Relaxed structures from a DFT study of N on O's site in free-standing monolayer BiOCl

They can include metastable forms and reference structures, such as a clean host or a free molecule. Learned potentials proposed many of the starting structures, and made any amorphous part.

A slab (Bi50Cl50NO49, charge +2, net moment 1 μB), relaxed in r2SCAN+rVV10:
150
Lattice="19.2536 0 0 0 19.2536 0 0 0 21" pbc="T T F"
Cl 3.995 19.061 7.629
Cl 0.036 0.024 7.733
Cl 7.738 0.01 7.806
Cl 11.596 0.026 7.836
Cl 3.804 3.937 7.835
Cl 7.685 3.878 7.836
Cl 19.232 3.933 7.804
Cl 3.848 11.508 7.847
Cl 3.895 15.322 7.794
Cl 7.74 15.372 7.825
Cl 11.586 15.418 7.847
Cl 15.431 15.435 7.848
Cl 19.231 15.361 7.81
Cl 15.508 0.129 7.874
Cl 11.586 3.869 7.861
Cl 15.511 3.853 7.926
Cl 0.034 7.633 7.911
Cl 3.674 7.572 7.866
Cl 7.66 7.663 7.866
Cl 11.568 7.687 7.87
Cl 15.447 7.671 7.922
Cl 7.699 11.499 7.856
Cl 11.562 11.535 7.858
Cl 15.407 11.54 7.865
Cl 19.251 11.532 7.86
Bi 2.08 1.626 8.698
Bi 5.829 1.918 9.141
Bi 1.956 17.194 9.122
Bi 9.655 1.916 9.184
Bi 13.479 1.933 9.22
Bi 5.74 5.747 9.219
Bi 9.624 5.779 9.205
Bi 1.858 5.91 9.218
Bi 5.777 9.625 9.242
Bi 9.628 9.622 9.217
Bi 13.468 9.642 9.226
Bi 1.918 9.68 9.245
Bi 1.942 13.444 9.202
Bi 5.795 13.453 9.201
Bi 9.636 13.475 9.21
Bi 13.482 13.488 9.212
Bi 17.33 13.491 9.203
Bi 5.812 17.286 9.152
Bi 9.653 17.322 9.187
Bi 13.496 17.348 9.21
Bi 17.35 17.349 9.2
Bi 17.32 2.042 9.269
Bi 13.485 5.804 9.257
Bi 17.297 9.652 9.265
Bi 17.358 5.777 9.368
N 0.541 2.173 10.243
O 1.975 19.186 10.244
O 3.777 1.945 10.304
O 5.775 0.012 10.385
O 7.703 1.928 10.43
O 1.941 15.375 10.45
O 0.04 17.314 10.432
O 3.874 17.276 10.388
O 9.637 0.004 10.456
O 13.507 0.022 10.484
O 17.434 0.083 10.46
O 11.56 1.93 10.476
O 15.425 1.97 10.506
O 5.771 3.812 10.481
O 9.634 3.847 10.472
O 13.482 3.855 10.524
O 3.739 5.683 10.504
O 7.686 5.753 10.477
O 11.551 5.778 10.497
O 1.895 7.732 10.513
O 5.719 7.651 10.498
O 9.611 7.69 10.498
O 13.474 7.707 10.514
O 3.842 9.617 10.508
O 7.681 9.592 10.491
O 11.549 9.622 10.494
O 15.391 9.649 10.515
O -0.001 9.663 10.525
O 5.788 11.528 10.484
O 9.626 11.536 10.484
O 1.933 11.566 10.506
O 13.472 11.564 10.488
O 17.317 11.57 10.507
O 0.001 13.478 10.472
O 3.874 13.463 10.468
O 7.722 13.463 10.482
O 11.563 13.491 10.483
O 15.402 13.501 10.49
O 5.807 15.377 10.456
O 9.641 15.409 10.466
O 13.504 15.437 10.475
O 17.342 15.421 10.461
O 7.719 17.33 10.451
O 11.575 17.343 10.461
O 15.459 17.375 10.468
O 15.408 5.775 10.579
O 17.331 7.742 10.58
O 1.057 3.322 10.665
O 17.38 3.861 10.695
O 19.24 5.809 10.728
Bi 3.82 0.007 11.599
Bi 11.567 0.004 11.744
Bi 15.447 0.019 11.745
Bi 7.745 3.835 11.731
Bi 7.701 7.684 11.745
Bi 0.015 15.409 11.728
Bi 3.895 15.395 11.714
Bi 7.72 15.397 11.739
Bi 11.564 15.415 11.742
Bi 15.417 15.419 11.736
Bi 0.099 19.226 11.698
Bi 7.71 19.228 11.691
Bi 3.957 3.744 11.761
Bi 11.533 3.855 11.761
Bi 15.313 3.852 11.824
Bi 3.84 7.689 11.766
Bi 11.536 7.704 11.771
Bi 15.365 7.751 11.805
Bi 19.243 7.837 11.838
Bi 3.864 11.555 11.775
Bi 7.714 11.55 11.76
Bi 11.553 11.557 11.756
Bi 15.392 11.588 11.773
Bi 19.241 11.612 11.782
Bi 19.008 4.168 12.277
Cl 1.923 17.381 13.04
Cl 5.761 17.354 13.046
Cl 1.978 1.818 13.145
Cl 9.608 1.916 13.1
Cl 13.488 1.907 13.135
Cl 5.672 1.96 13.069
Cl 5.652 5.617 13.11
Cl 9.597 5.754 13.125
Cl 5.749 9.582 13.12
Cl 9.599 9.603 13.117
Cl 13.454 9.649 13.141
Cl 1.94 13.496 13.109
Cl 5.793 13.48 13.108
Cl 9.63 13.487 13.108
Cl 13.484 13.521 13.112
Cl 17.337 13.519 13.121
Cl 9.622 17.353 13.09
Cl 13.52 17.368 13.097
Cl 17.459 17.424 13.076
Cl 17.4 1.864 13.152
Cl 1.912 5.719 13.197
Cl 13.442 5.778 13.161
Cl 1.958 9.656 13.153
Cl 17.31 9.694 13.172
Cl 17.212 5.94 13.371

A slab (Bi50Cl50NO49, net moment 1 μB), relaxed in r2SCAN+rVV10:
150
Lattice="19.2536 0 0 0 19.2536 0 0 0 21" pbc="T T F"
Cl -0.001 3.868 7.837
Cl 3.874 3.873 7.833
Cl 7.703 3.851 7.849
Cl 11.55 3.851 7.849
Cl 15.377 3.876 7.832
Cl -0.001 7.716 7.836
Cl 3.858 7.709 7.835
Cl 7.704 7.705 7.846
Cl 11.549 7.706 7.847
Cl 15.395 7.711 7.835
Cl 7.703 11.546 7.847
Cl 11.55 11.547 7.848
Cl 15.403 11.55 7.848
Cl 0.001 11.555 7.847
Cl 3.852 11.55 7.847
Cl 7.707 15.398 7.85
Cl 11.546 15.397 7.85
Cl 3.872 19.235 7.848
Cl 15.379 19.231 7.846
Cl 0 -0.002 7.885
Cl 7.703 0.005 7.851
Cl 11.548 0.005 7.851
Cl 0 15.39 7.85
Cl 3.864 15.392 7.851
Cl 15.389 15.39 7.851
Bi 5.781 1.917 9.237
Bi 9.629 1.923 9.235
Bi 13.475 1.919 9.236
Bi 1.956 5.795 9.198
Bi 5.788 5.777 9.228
Bi 9.629 5.777 9.237
Bi 13.469 5.778 9.228
Bi 17.303 5.795 9.197
Bi 1.926 9.641 9.224
Bi 5.784 9.634 9.233
Bi 9.628 9.628 9.236
Bi 13.471 9.634 9.233
Bi 17.327 9.641 9.224
Bi 1.926 13.488 9.238
Bi 5.778 13.48 9.238
Bi 9.627 13.476 9.238
Bi 13.476 13.481 9.238
Bi 17.328 13.489 9.238
Bi 1.931 17.332 9.246
Bi 5.777 17.322 9.239
Bi 9.627 17.326 9.24
Bi 13.477 17.323 9.238
Bi 17.321 17.332 9.245
Bi 1.942 1.942 9.258
Bi 17.316 1.941 9.255
O 5.778 -0.001 10.503
O 9.627 0.002 10.503
O 13.475 -0.002 10.501
N -0.001 1.902 10.484
O 3.854 1.93 10.514
O 7.701 1.926 10.502
O 11.553 1.926 10.501
O 15.4 1.929 10.513
O 1.961 3.888 10.475
O 5.779 3.854 10.496
O 9.627 3.852 10.501
O 13.474 3.854 10.495
O 17.293 3.888 10.474
O 0 5.773 10.465
O 3.862 5.792 10.487
O 7.703 5.78 10.501
O 11.551 5.78 10.502
O 15.392 5.792 10.487
O 1.924 7.702 10.486
O 5.777 7.709 10.501
O 9.627 7.702 10.504
O 13.477 7.709 10.502
O 17.33 7.702 10.486
O 0.001 9.634 10.491
O 3.85 9.625 10.497
O 7.703 9.626 10.502
O 11.551 9.626 10.502
O 15.404 9.625 10.497
O 5.776 11.55 10.504
O 9.627 11.548 10.505
O 13.477 11.55 10.504
O 1.926 11.554 10.498
O 17.328 11.554 10.499
O 0 13.485 10.504
O 3.854 13.474 10.502
O 7.706 13.471 10.506
O 11.548 13.47 10.506
O 15.4 13.474 10.502
O 1.93 15.402 10.511
O 5.788 15.394 10.504
O 9.627 15.4 10.502
O 13.465 15.394 10.504
O 17.324 15.402 10.511
O 0 17.327 10.496
O 3.87 17.311 10.509
O 7.705 17.328 10.508
O 11.548 17.327 10.508
O 15.383 17.31 10.508
O 1.962 19.222 10.511
O 17.291 19.221 10.509
Bi 0.002 3.909 11.683
Bi 0.001 7.728 11.745
Bi 3.86 7.713 11.75
Bi 15.396 7.712 11.75
Bi 0 0.026 11.77
Bi 7.705 3.849 11.767
Bi 3.866 3.86 11.762
Bi 11.552 3.85 11.767
Bi 15.392 3.86 11.761
Bi 7.705 7.704 11.769
Bi 11.551 7.704 11.769
Bi -0.001 11.566 11.766
Bi 3.851 11.558 11.765
Bi 7.703 11.553 11.771
Bi 11.551 11.553 11.77
Bi 15.402 11.559 11.766
Bi 0 15.42 11.771
Bi 3.854 15.403 11.778
Bi 7.703 15.401 11.771
Bi 11.551 15.4 11.771
Bi 15.4 15.404 11.778
Bi 3.851 19.242 11.779
Bi 15.403 19.243 11.778
Bi 7.702 19.252 11.77
Bi 11.553 19.251 11.769
Cl 1.935 1.925 13.136
Cl 17.315 1.924 13.135
Cl 1.861 5.718 13.138
Cl 17.388 5.719 13.138
Cl 1.911 9.613 13.148
Cl 17.343 9.613 13.148
Cl 5.783 1.938 13.155
Cl 9.626 1.933 13.153
Cl 13.468 1.936 13.154
Cl 5.769 5.78 13.154
Cl 9.626 5.777 13.155
Cl 13.483 5.779 13.154
Cl 5.766 9.617 13.154
Cl 9.626 9.62 13.158
Cl 13.486 9.617 13.154
Cl 1.926 13.466 13.155
Cl 5.78 13.464 13.159
Cl 9.626 13.466 13.16
Cl 13.472 13.463 13.16
Cl 17.327 13.465 13.155
Cl 1.973 17.288 13.168
Cl 5.791 17.319 13.161
Cl 9.626 17.33 13.158
Cl 13.461 17.317 13.161
Cl 17.28 17.287 13.168

A slab (Bi50Cl50NO49, net moment 1 μB), relaxed in r2SCAN+rVV10:
150
Lattice="19.2536 0 0 0 19.2536 0 0 0 21" pbc="T T F"
Cl 7.707 0.001 7.848
Cl 15.409 0.012 7.846
Cl 7.71 3.849 7.849
Cl 3.882 3.888 7.841
Cl 3.865 7.718 7.846
Cl 7.714 7.707 7.846
Cl 11.554 7.699 7.849
Cl 15.394 7.704 7.849
Cl 19.248 7.712 7.847
Cl 19.25 11.55 7.846
Cl 3.85 11.555 7.844
Cl 7.709 11.556 7.844
Cl 11.555 11.555 7.844
Cl 15.402 11.552 7.845
Cl 3.858 15.392 7.837
Cl 7.709 15.399 7.844
Cl 11.554 15.405 7.846
Cl 15.396 15.401 7.838
Cl 19.246 15.391 7.839
Cl 3.881 19.217 7.833
Cl 19.251 19.234 7.848
Cl 11.557 0.008 7.851
Cl 11.558 3.841 7.853
Cl 15.415 3.836 7.856
Cl 0.002 3.861 7.88
Bi 1.925 1.92 9.249
Bi 5.773 1.931 9.235
Bi 9.622 1.927 9.236
Bi 13.464 1.929 9.246
Bi 1.935 5.774 9.233
Bi 5.777 5.781 9.232
Bi 9.625 5.778 9.239
Bi 13.472 5.781 9.245
Bi 17.32 5.777 9.242
Bi 1.927 9.621 9.233
Bi 5.779 9.626 9.234
Bi 9.627 9.629 9.234
Bi 13.476 9.625 9.235
Bi 17.329 9.62 9.235
Bi 1.927 13.47 9.225
Bi 5.782 13.474 9.231
Bi 9.626 13.476 9.233
Bi 13.472 13.472 9.232
Bi 17.328 13.468 9.226
Bi 1.946 17.319 9.204
Bi 5.781 17.328 9.226
Bi 9.624 17.327 9.237
Bi 13.466 17.324 9.238
Bi 17.306 17.31 9.211
Bi 17.292 1.911 9.289
O 9.626 0 10.502
O 13.475 -0.002 10.505
N 0.009 1.939 10.496
O 3.852 1.925 10.51
O 7.698 1.925 10.5
O 11.55 1.925 10.506
O 15.404 1.921 10.525
O 9.627 3.849 10.504
O 13.478 3.85 10.509
O 1.965 3.89 10.502
O 5.779 3.854 10.497
O 17.291 3.883 10.518
O 0 5.777 10.491
O 3.872 5.798 10.502
O 7.707 5.778 10.505
O 11.552 5.775 10.506
O 15.386 5.791 10.511
O 1.929 7.704 10.505
O 5.789 7.714 10.501
O 9.629 7.703 10.499
O 13.467 7.706 10.502
O 17.325 7.703 10.508
O 0 9.623 10.501
O 3.853 9.632 10.496
O 7.708 9.634 10.501
O 11.551 9.631 10.503
O 15.4 9.629 10.5
O 1.924 11.552 10.496
O 5.777 11.555 10.501
O 9.629 11.555 10.501
O 13.477 11.553 10.5
O 17.327 11.551 10.497
O -0.001 13.474 10.492
O 3.85 13.478 10.494
O 7.705 13.477 10.498
O 11.552 13.477 10.5
O 15.401 13.478 10.497
O 1.923 15.403 10.489
O 5.779 15.394 10.5
O 9.628 15.403 10.501
O 13.473 15.398 10.5
O 17.327 15.4 10.491
O 3.863 17.312 10.489
O 7.703 17.325 10.501
O 11.552 17.326 10.503
O 15.388 17.313 10.498
O 19.249 17.33 10.472
O 1.957 19.218 10.479
O 17.287 19.213 10.496
O 5.777 19.251 10.493
Bi 19.242 19.211 11.701
Bi 7.697 0.001 11.766
Bi 11.544 -0.001 11.772
Bi 19.25 3.843 11.756
Bi 3.85 3.862 11.77
Bi 7.698 3.853 11.767
Bi 11.546 3.853 11.773
Bi 15.396 3.869 11.792
Bi 0.004 7.694 11.766
Bi 3.855 7.702 11.771
Bi 7.701 7.705 11.767
Bi 11.549 7.707 11.77
Bi 15.402 7.705 11.776
Bi 0.001 11.545 11.764
Bi 3.852 11.549 11.762
Bi 15.402 11.548 11.763
Bi 7.703 11.553 11.767
Bi 11.551 11.552 11.768
Bi 0.003 15.386 11.751
Bi 3.856 15.397 11.753
Bi 7.7 15.401 11.766
Bi 11.548 15.398 11.768
Bi 15.398 15.391 11.757
Bi 3.854 19.246 11.759
Bi 15.385 19.233 11.782
Cl 1.936 1.928 13.123
Cl 17.312 1.923 13.147
Cl 1.912 13.485 13.147
Cl 17.337 13.484 13.148
Cl 17.354 17.349 13.149
Cl 1.894 17.354 13.142
Cl 5.785 1.919 13.152
Cl 9.625 1.921 13.154
Cl 13.467 1.918 13.159
Cl 1.966 5.812 13.161
Cl 5.793 5.791 13.156
Cl 9.629 5.775 13.156
Cl 13.466 5.785 13.163
Cl 17.288 5.81 13.167
Cl 1.923 9.636 13.152
Cl 5.782 9.64 13.155
Cl 9.631 9.635 13.157
Cl 13.473 9.636 13.157
Cl 17.328 9.634 13.153
Cl 5.772 13.481 13.151
Cl 9.63 13.481 13.156
Cl 13.482 13.481 13.153
Cl 5.775 17.321 13.152
Cl 9.627 17.327 13.155
Cl 13.478 17.322 13.16

A slab (Bi50Cl50NO49, net moment 1 μB), relaxed in r2SCAN+rVV10:
150
Lattice="19.2536 0 0 0 19.2536 0 0 0 21" pbc="T T F"
Cl 0.037 19.162 7.671
Cl 3.872 19.202 7.709
Cl 7.724 0.014 7.799
Cl 11.567 0.017 7.82
Cl 3.825 3.926 7.845
Cl 7.707 3.865 7.82
Cl 11.565 3.886 7.843
Cl 19.169 3.905 7.787
Cl 7.709 7.718 7.833
Cl 11.564 7.708 7.847
Cl 3.849 11.521 7.838
Cl 7.723 11.539 7.826
Cl 11.57 11.55 7.833
Cl 15.419 11.539 7.846
Cl 3.888 15.346 7.794
Cl 0.013 15.352 7.804
Cl 7.729 15.389 7.806
Cl 11.566 15.408 7.817
Cl 15.409 15.398 7.826
Cl 15.368 19.243 7.823
Cl 15.374 3.962 7.871
Cl 0 7.668 7.932
Cl 3.812 7.68 7.878
Cl 15.432 7.701 7.888
Cl 0.013 11.523 7.854
Bi 1.943 1.659 8.961
Bi 5.789 1.939 9.173
Bi 9.641 1.935 9.198
Bi 13.506 1.933 9.218
Bi 17.399 2.038 9.214
Bi 5.789 5.81 9.21
Bi 9.64 5.785 9.225
Bi 13.492 5.796 9.242
Bi 5.799 9.639 9.229
Bi 9.644 9.639 9.225
Bi 13.481 9.647 9.24
Bi 1.941 13.438 9.216
Bi 5.799 13.466 9.209
Bi 9.649 13.484 9.21
Bi 13.496 13.497 9.217
Bi 17.34 13.49 9.22
Bi 1.948 17.217 9.176
Bi 5.81 17.297 9.184
Bi 9.652 17.337 9.194
Bi 13.508 17.35 9.191
Bi 17.363 17.368 9.206
Bi 17.341 5.802 9.319
Bi 1.938 9.602 9.251
Bi 17.329 9.639 9.261
Bi 1.934 5.732 9.36
N 0.094 1.848 10.31
O 5.781 0.004 10.417
O 17.377 0.033 10.446
O 3.807 1.912 10.383
O 7.694 1.938 10.445
O 0.034 17.313 10.433
O 3.896 17.278 10.434
O 2.005 19.168 10.379
O 9.631 0.013 10.459
O 13.496 0.012 10.471
O 11.562 1.935 10.473
O 15.398 1.961 10.51
O 5.752 3.842 10.461
O 9.625 3.854 10.48
O 13.472 3.866 10.507
O 7.699 5.778 10.489
O 11.544 5.785 10.505
O 3.929 5.857 10.506
O 5.811 7.738 10.503
O 9.63 7.708 10.494
O 13.476 7.724 10.519
O 0.012 9.644 10.531
O 3.863 9.623 10.505
O 7.727 9.64 10.493
O 11.559 9.637 10.501
O 15.4 9.648 10.517
O 5.797 11.548 10.492
O 1.939 11.552 10.505
O 9.649 11.563 10.485
O 13.482 11.568 10.494
O 17.337 11.566 10.509
O 0.012 13.483 10.484
O 3.877 13.463 10.472
O 7.728 13.472 10.476
O 11.567 13.494 10.481
O 15.413 13.489 10.484
O 1.951 15.377 10.473
O 5.818 15.386 10.455
O 9.642 15.414 10.463
O 13.492 15.42 10.471
O 17.341 15.416 10.469
O 7.713 17.333 10.455
O 11.562 17.346 10.463
O 15.429 17.348 10.461
O 0.935 3.043 10.561
O 17.337 3.872 10.619
O 15.396 5.792 10.554
O 1.92 7.695 10.551
O 17.33 7.734 10.569
O 19.222 5.79 10.684
Bi 7.707 0.005 11.707
Bi 11.568 0.008 11.73
Bi 15.451 0.017 11.716
Bi 0.081 0.075 11.733
Bi 3.824 3.816 11.655
Bi 7.684 3.854 11.737
Bi 0.009 15.442 11.735
Bi 3.882 15.404 11.74
Bi 7.728 15.406 11.732
Bi 11.576 15.425 11.734
Bi 15.426 15.434 11.741
Bi 3.869 19.243 11.682
Bi 15.322 3.84 11.786
Bi 11.524 3.855 11.755
Bi 3.902 7.728 11.78
Bi 7.722 7.712 11.761
Bi 11.551 7.712 11.769
Bi 15.376 7.741 11.796
Bi 0.012 7.802 11.828
Bi 0.01 11.601 11.774
Bi 3.869 11.569 11.761
Bi 7.727 11.563 11.755
Bi 11.565 11.574 11.758
Bi 15.409 11.586 11.767
Bi 19.039 4.088 12.117
Cl 5.735 1.934 13.079
Cl 9.606 1.926 13.118
Cl 5.759 5.736 13.126
Cl 9.613 5.76 13.146
Cl 1.953 13.483 13.135
Cl 5.806 13.481 13.135
Cl 9.642 13.498 13.134
Cl 13.481 13.505 13.138
Cl 17.337 13.504 13.14
Cl 2.007 17.276 13.101
Cl 5.795 17.332 13.1
Cl 13.489 17.346 13.115
Cl 17.322 17.302 13.115
Cl 9.625 17.352 13.112
Cl 1.943 1.813 13.171
Cl 13.469 1.919 13.152
Cl 17.347 1.875 13.191
Cl 1.912 5.737 13.202
Cl 13.442 5.788 13.172
Cl 5.803 9.633 13.159
Cl 9.634 9.638 13.152
Cl 1.942 9.662 13.18
Cl 13.467 9.653 13.167
Cl 17.32 9.681 13.186
Cl 17.237 5.88 13.329

A slab (Bi50Cl50NO49, charge +1), relaxed in r2SCAN+rVV10:
150
Lattice="19.2536 0 0 0 19.2536 0 0 0 21" pbc="T T F"
Cl 0.053 19.194 7.718
Cl 3.912 19.212 7.746
Cl 7.715 0.022 7.83
Cl 11.565 0.014 7.835
Cl 15.385 0.007 7.844
Cl 11.558 3.881 7.847
Cl 19.163 3.903 7.759
Cl 3.71 7.574 7.846
Cl 11.54 7.711 7.847
Cl 0.016 11.549 7.846
Cl 3.856 11.52 7.842
Cl 7.686 11.504 7.849
Cl 11.543 11.536 7.845
Cl 15.417 11.547 7.849
Cl 0.022 15.375 7.822
Cl 3.898 15.358 7.82
Cl 7.724 15.386 7.833
Cl 11.555 15.402 7.838
Cl 15.414 15.409 7.843
Cl 3.817 3.877 7.862
Cl 7.669 3.872 7.854
Cl 15.395 3.957 7.871
Cl 0.062 7.646 7.858
Cl 7.645 7.657 7.861
Cl 15.432 7.705 7.874
Bi 2.004 1.687 8.978
Bi 5.809 1.907 9.2
Bi 9.664 1.918 9.201
Bi 13.531 1.93 9.207
Bi 17.462 2.071 9.209
Bi 5.742 5.729 9.234
Bi 9.626 5.783 9.21
Bi 13.48 5.802 9.22
Bi 1.867 5.919 9.18
Bi 5.777 9.623 9.244
Bi 9.628 9.625 9.218
Bi 1.922 9.698 9.232
Bi 13.466 9.653 9.222
Bi 17.303 9.677 9.247
Bi 1.943 13.475 9.225
Bi 5.797 13.463 9.218
Bi 9.641 13.477 9.217
Bi 13.494 13.506 9.217
Bi 17.339 13.521 9.217
Bi 1.949 17.233 9.195
Bi 5.817 17.289 9.204
Bi 9.667 17.324 9.201
Bi 13.528 17.36 9.195
Bi 17.389 17.398 9.219
Bi 17.312 5.804 9.285
N 0.175 1.952 10.345
O 3.82 1.943 10.43
O 2.023 19.182 10.399
O 5.788 0.006 10.453
O 9.643 0.007 10.471
O 13.507 0.019 10.472
O 17.426 0.079 10.456
O 7.716 1.931 10.472
O 11.573 1.935 10.473
O 15.412 1.975 10.499
O 1.049 3.149 10.547
O 5.781 3.827 10.531
O 9.64 3.852 10.479
O 13.48 3.874 10.494
O 3.72 5.657 10.508
O 7.693 5.757 10.487
O 11.545 5.789 10.491
O 15.394 5.804 10.526
O 5.713 7.643 10.5
O 1.907 7.725 10.471
O 9.61 7.698 10.496
O 13.472 7.729 10.501
O 17.335 7.739 10.534
O 3.841 9.618 10.505
O 7.675 9.589 10.492
O 11.545 9.631 10.484
O 0.006 9.664 10.503
O 15.403 9.655 10.495
O 5.787 11.528 10.488
O 9.62 11.535 10.486
O 1.937 11.569 10.505
O 13.476 11.565 10.489
O 17.33 11.576 10.498
O 0.01 13.495 10.486
O 3.88 13.464 10.485
O 7.721 13.461 10.494
O 11.557 13.483 10.483
O 15.411 13.497 10.483
O 1.959 15.385 10.489
O 5.821 15.383 10.475
O 9.641 15.406 10.472
O 13.495 15.423 10.475
O 17.347 15.428 10.476
O 0.049 17.321 10.451
O 3.903 17.281 10.462
O 7.724 17.333 10.477
O 11.57 17.343 10.47
O 15.448 17.366 10.466
O 17.34 3.905 10.59
O 0.013 5.799 10.627
Bi 11.597 0.008 11.737
Bi 15.483 0.046 11.719
Bi 11.557 3.857 11.746
Bi 7.702 7.685 11.745
Bi 11.583 15.424 11.739
Bi 15.433 15.451 11.745
Bi 3.873 19.212 11.709
Bi 7.744 19.234 11.722
Bi 0.119 0.134 11.758
Bi 3.99 3.756 11.821
Bi 7.77 3.838 11.752
Bi 15.334 3.849 11.77
Bi 3.828 7.685 11.754
Bi 11.545 7.709 11.76
Bi 15.368 7.749 11.773
Bi 19.234 7.815 11.793
Bi 7.715 11.548 11.762
Bi 3.866 11.554 11.775
Bi 11.557 11.565 11.753
Bi 15.397 11.6 11.762
Bi 19.247 11.621 11.774
Bi 3.889 15.39 11.761
Bi 7.734 15.392 11.751
Bi 0.008 15.463 11.751
Bi 19.059 4.11 12.086
Cl 9.629 1.932 13.127
Cl 13.487 1.934 13.135
Cl 5.663 5.655 13.144
Cl 9.607 5.771 13.14
Cl 13.455 5.799 13.148
Cl 1.947 9.628 13.144
Cl 5.739 9.57 13.131
Cl 9.598 9.602 13.128
Cl 13.466 9.646 13.141
Cl 1.951 13.473 13.132
Cl 5.807 13.457 13.135
Cl 9.626 13.468 13.125
Cl 13.477 13.49 13.123
Cl 17.333 13.496 13.129
Cl 2.005 17.297 13.105
Cl 5.797 17.333 13.114
Cl 9.632 17.349 13.113
Cl 13.498 17.349 13.104
Cl 17.341 17.32 13.102
Cl 1.933 1.819 13.201
Cl 17.339 1.888 13.184
Cl 5.713 1.99 13.15
Cl 1.877 5.709 13.172
Cl 17.333 9.669 13.155
Cl 17.272 5.901 13.282

A slab (Bi50Cl50NO49, charge +1, net moment 2 μB), relaxed in r2SCAN+rVV10:
150
Lattice="19.2536 0 0 0 19.2536 0 0 0 21" pbc="T T F"
Cl 15.467 0.077 7.849
Cl 15.491 3.751 7.844
Cl 3.873 3.888 7.814
Cl 3.856 7.717 7.843
Cl 3.857 19.249 7.838
Cl 7.705 0.005 7.856
Cl 11.554 0.012 7.86
Cl 19.249 0.028 7.904
Cl 0.021 3.839 7.863
Cl 11.565 3.843 7.859
Cl 7.715 3.858 7.853
Cl 7.714 7.707 7.855
Cl 11.574 7.685 7.863
Cl 15.422 7.674 7.857
Cl 19.242 7.703 7.855
Cl 11.56 11.544 7.858
Cl 15.398 11.546 7.856
Cl 3.85 11.559 7.853
Cl 7.708 11.553 7.857
Cl 19.246 11.556 7.855
Cl 3.84 15.412 7.864
Cl 7.702 15.408 7.861
Cl 11.554 15.409 7.863
Cl 15.398 15.411 7.864
Cl 19.242 15.415 7.869
Bi 2.002 1.99 9.142
Bi 5.804 1.923 9.223
Bi 9.616 1.927 9.24
Bi 13.414 1.915 9.246
Bi 17.192 1.901 9.22
Bi 1.956 5.808 9.202
Bi 5.796 5.791 9.223
Bi 9.629 5.778 9.236
Bi 17.335 5.776 9.226
Bi 1.934 9.65 9.216
Bi 5.788 9.644 9.223
Bi 9.629 9.628 9.234
Bi 13.474 9.63 9.226
Bi 17.325 9.631 9.216
Bi 1.928 13.496 9.227
Bi 5.773 13.489 9.23
Bi 9.622 13.479 9.235
Bi 13.469 13.473 9.231
Bi 17.32 13.478 9.23
Bi 5.765 17.334 9.233
Bi 9.613 17.328 9.239
Bi 1.904 17.355 9.247
Bi 13.469 5.776 9.25
Bi 13.453 17.309 9.256
Bi 17.319 17.31 9.263
O 1.904 0.021 10.503
O 5.772 0.01 10.494
O 9.621 0.001 10.508
O 13.465 -0.001 10.511
N 0.109 1.821 10.507
O 3.859 1.942 10.473
O 7.699 1.931 10.502
O 11.54 1.926 10.514
O 15.388 1.916 10.5
O 13.48 3.843 10.509
O 17.356 3.823 10.5
O 1.953 3.886 10.459
O 5.783 3.861 10.484
O 9.627 3.857 10.507
O 0.01 5.79 10.5
O 3.861 5.797 10.483
O 7.705 5.786 10.499
O 11.564 5.777 10.502
O 15.425 5.755 10.5
O 1.926 7.714 10.49
O 5.779 7.716 10.497
O 9.633 7.702 10.506
O 13.493 7.686 10.501
O 17.337 7.699 10.491
O 0 9.639 10.487
O 3.854 9.632 10.492
O 7.706 9.63 10.498
O 11.562 9.618 10.501
O 15.403 9.615 10.499
O 13.478 11.546 10.495
O 1.926 11.558 10.493
O 5.776 11.558 10.496
O 9.63 11.55 10.501
O 17.322 11.552 10.495
O 3.848 13.485 10.497
O 7.699 13.48 10.501
O 11.55 13.473 10.504
O 15.393 13.475 10.502
O 19.249 13.481 10.499
O 1.916 15.408 10.507
O 5.77 15.41 10.5
O 9.622 15.403 10.505
O 13.464 15.401 10.504
O 17.319 15.397 10.516
O 3.838 17.342 10.501
O 7.695 17.332 10.503
O 11.547 17.325 10.51
O 15.383 17.318 10.518
O 19.237 17.32 10.528
O 17.296 19.229 10.542
Bi 3.871 3.861 11.738
Bi 3.872 7.727 11.745
Bi 3.825 0.021 11.755
Bi 7.686 -0.002 11.774
Bi 15.405 3.843 11.773
Bi 7.703 3.861 11.771
Bi 11.549 3.855 11.785
Bi 0.027 3.985 11.776
Bi 7.707 7.711 11.771
Bi 11.55 7.706 11.775
Bi 15.403 7.711 11.751
Bi 0.011 7.763 11.754
Bi 0 11.564 11.762
Bi 3.851 11.567 11.762
Bi 7.701 11.559 11.767
Bi 11.552 11.551 11.768
Bi 15.402 11.551 11.765
Bi 0.002 15.377 11.778
Bi 3.846 15.415 11.769
Bi 7.692 15.406 11.771
Bi 11.537 15.392 11.778
Bi 15.389 15.386 11.779
Bi 11.531 19.245 11.785
Bi 15.374 19.226 11.798
Bi 19.193 19.179 11.861
Cl 1.9 1.93 13.099
Cl 5.765 1.938 13.132
Cl 9.622 1.934 13.146
Cl 13.478 1.937 13.146
Cl 17.338 1.904 13.14
Cl 5.768 5.781 13.137
Cl 9.633 5.781 13.146
Cl 13.506 5.759 13.144
Cl 1.914 9.625 13.141
Cl 5.77 9.624 13.138
Cl 9.635 9.619 13.143
Cl 13.495 9.604 13.138
Cl 17.336 9.614 13.141
Cl 1.922 13.473 13.145
Cl 5.772 13.477 13.14
Cl 9.626 13.471 13.144
Cl 13.472 13.466 13.146
Cl 17.321 13.463 13.148
Cl 5.768 17.338 13.137
Cl 9.62 17.33 13.148
Cl 1.846 5.707 13.151
Cl 17.432 5.685 13.155
Cl 1.935 17.319 13.164
Cl 13.462 17.323 13.158
Cl 17.289 17.304 13.186
